Relaxed structures: InAs0.125Sb0.875/InSb on In0.625Ga0.375Sb(110)

Each layer is strained to the substrate's lattice, and an alloy is one quasirandom cell.

Bulk InAs0.125Sb0.875, strained in its (110) plane (2 As, 16 In and 14 Sb atoms), relaxed in r2SCAN+rVV10:
32
Lattice="9.0085 0 0 0 12.74 0 0 0 9.2616" pbc="T T T"
In 4.493 0.044 1.163
Sb 2.235 4.722 1.17
Sb 6.772 4.735 1.179
In 0.007 6.386 1.156
In 4.496 6.358 1.168
Sb 2.232 11.163 1.174
Sb 6.778 11.162 1.175
In 0.015 0.127 1.261
As 0.024 1.612 3.492
Sb 4.49 1.613 3.49
In 6.856 3.119 3.481
Sb 0.015 7.918 3.493
Sb 4.488 7.914 3.492
In 6.754 9.545 3.485
In 2.253 9.571 3.472
In 2.163 3.2 3.565
In 0 0.102 5.69
In 4.507 0.017 5.785
As 2.233 4.733 5.767
Sb 6.769 4.742 5.771
In 0.095 6.298 5.788
In 4.404 6.273 5.775
Sb 2.231 11.16 5.773
Sb 6.779 11.157 5.773
In 2.241 3.281 8.002
Sb 0.019 1.592 8.091
Sb 4.482 1.606 8.088
In 6.762 3.201 8.102
Sb 0.015 7.921 8.082
Sb 4.487 7.92 8.084
In 2.238 9.597 8.105
In 6.769 9.571 8.093

A superlattice of the two layers (4 As, 64 In and 60 Sb atoms), relaxed in r2SCAN:
128
Lattice="9.0085 0 0 0 12.74 0 0 0 37.3222" pbc="T T T"
In 0.004 6.385 1.14
In 4.498 0.033 1.165
Sb 2.233 4.719 1.192
Sb 6.774 4.726 1.164
In 4.499 6.348 1.166
Sb 2.229 11.162 1.162
Sb 6.781 11.164 1.192
In 0.01 0.122 1.279
As 0.025 1.615 3.501
Sb 4.489 1.611 3.487
In 6.855 3.118 3.477
Sb 0.017 7.912 3.485
Sb 4.486 7.907 3.488
In 6.754 9.537 3.484
In 2.254 9.569 3.463
In 2.165 3.2 3.58
In -0.001 0.099 5.69
In 4.507 0.014 5.783
As 2.233 4.734 5.776
Sb 6.768 4.741 5.769
In 0.095 6.296 5.787
In 4.403 6.272 5.776
Sb 2.232 11.156 5.768
Sb 6.779 11.151 5.771
In 2.241 3.276 8.005
Sb 0.018 1.587 8.09
Sb 4.483 1.603 8.088
In 6.763 3.198 8.1
Sb 0.015 7.919 8.082
Sb 4.487 7.92 8.084
In 2.239 9.595 8.103
In 6.768 9.569 8.093
In 4.493 0.041 10.426
Sb 2.236 4.72 10.431
Sb 6.772 4.733 10.441
In 0.008 6.383 10.419
In 4.496 6.356 10.428
Sb 2.232 11.159 10.436
Sb 6.777 11.159 10.437
In 0.014 0.122 10.519
As 0.024 1.611 12.743
In 6.856 3.117 12.744
In 6.754 9.542 12.748
In 2.254 9.569 12.737
Sb 4.491 1.608 12.754
In 2.165 3.196 12.823
Sb 0.015 7.915 12.759
Sb 4.487 7.909 12.755
In 0 0.105 14.939
As 2.232 4.727 15.023
Sb 6.77 4.735 15.04
In 4.404 6.264 15.035
Sb 2.23 11.16 15.039
Sb 6.781 11.156 15.034
In 4.507 0.016 15.054
In 0.095 6.292 15.055
Sb 0.021 1.595 17.33
In 2.245 3.286 17.262
Sb 4.486 7.914 17.329
In 6.764 9.55 17.34
Sb 4.48 1.606 17.364
In 6.76 3.201 17.378
Sb 0.018 7.909 17.357
In 2.244 9.584 17.365
In 0.005 0.03 19.68
In 4.499 0.036 19.696
Sb 2.254 4.755 19.676
Sb 6.754 4.762 19.713
In 0.004 6.395 19.714
In 4.501 6.404 19.7
Sb 2.255 11.125 19.71
Sb 6.754 11.121 19.681
Sb 9.007 1.568 22.038
In 2.253 3.21 22.031
In 6.756 9.588 22.047
Sb 4.506 1.568 22.051
In 6.755 3.213 22.052
Sb 4.505 7.944 22.051
Sb 9.007 7.945 22.055
In 2.252 9.582 22.057
In 0 0.028 24.396
In 4.504 0.028 24.4
Sb 2.252 4.753 24.387
Sb 6.756 4.754 24.401
In 4.505 6.397 24.398
In 9.007 6.397 24.399
Sb 2.252 11.127 24.402
Sb 6.756 11.128 24.399
Sb 0 1.57 26.748
Sb 4.504 1.571 26.748
In 2.252 3.213 26.744
In 6.756 3.212 26.749
Sb 0 7.94 26.749
Sb 4.504 7.94 26.748
In 2.252 9.582 26.75
In 6.757 9.582 26.748
In 0 0.029 29.102
In 4.504 0.028 29.097
Sb 2.252 4.754 29.097
Sb 6.757 4.755 29.098
In 0 6.397 29.097
In 4.504 6.397 29.098
Sb 2.252 11.127 29.098
Sb 6.756 11.126 29.098
Sb 4.504 1.572 31.445
In 6.755 3.214 31.447
Sb 0 7.941 31.443
Sb 4.504 7.942 31.447
In 2.252 9.582 31.445
In 6.757 9.583 31.447
Sb 0 1.57 31.458
In 2.253 3.215 31.451
In 0 0.022 33.81
In 4.504 0.025 33.79
Sb 2.253 4.759 33.803
Sb 6.755 4.76 33.792
In 4.505 6.406 33.802
In 9.008 6.401 33.792
Sb 2.254 11.123 33.794
Sb 6.755 11.123 33.798
Sb 4.507 1.568 36.134
In 2.249 3.202 36.148
In 6.76 3.209 36.134
Sb 9.006 7.949 36.135
In 2.247 9.592 36.148
Sb 9.006 1.562 36.17
Sb 4.507 7.944 36.164
In 6.761 9.6 36.162
